Relaxed structures from a DFT study of the gas-phase oxidative addition IrCp + SiH2Cl2 → Ir(SiH2Cl)CpCl

They can include metastable forms and fragments. Learned potentials proposed many of the starting structures.

A free molecule (5 C, 2 Cl, 7 H, 1 Ir and 1 Si atoms, singlet), relaxed in ωB97X-D3(BJ):
16
pbc="F F F"
Ir -0.289 -0.302 -0.608
C 1.615 0.169 0.179
H 2.359 -0.592 0.413
C 0.615 0.661 1.076
H 0.427 0.32 2.092
C -0.172 1.59 0.325
H -1.051 2.119 0.692
C 0.486 1.827 -0.96
H 0.119 2.49 -1.743
C 1.572 0.964 -1.049
H 2.219 0.823 -1.914
Cl -1.197 -1.26 -2.443
Si -1.479 -1.918 0.593
H -1.065 -3.307 0.271
H -2.949 -1.814 0.41
Cl -1.212 -1.772 2.668

The products' complex (5 C, 2 Cl, 7 H, 1 Ir and 1 Si atoms, triplet), relaxed in ωB97X-D3(BJ):
16
pbc="F F F"
Ir 0.721 0.1 -0.685
C 1.256 -1.287 1.072
H 2.277 -1.611 1.273
C 0.633 -0.132 1.607
H 1.079 0.585 2.294
C -0.672 -0.045 1.022
H -1.424 0.709 1.25
C -0.881 -1.201 0.19
H -1.792 -1.428 -0.361
C 0.315 -1.962 0.21
H 0.498 -2.885 -0.339
Cl 2.295 0.438 -2.22
Si -0.668 1.907 -1.215
H -0.283 2.541 -2.498
H -0.701 2.941 -0.15
Cl -2.654 1.332 -1.451
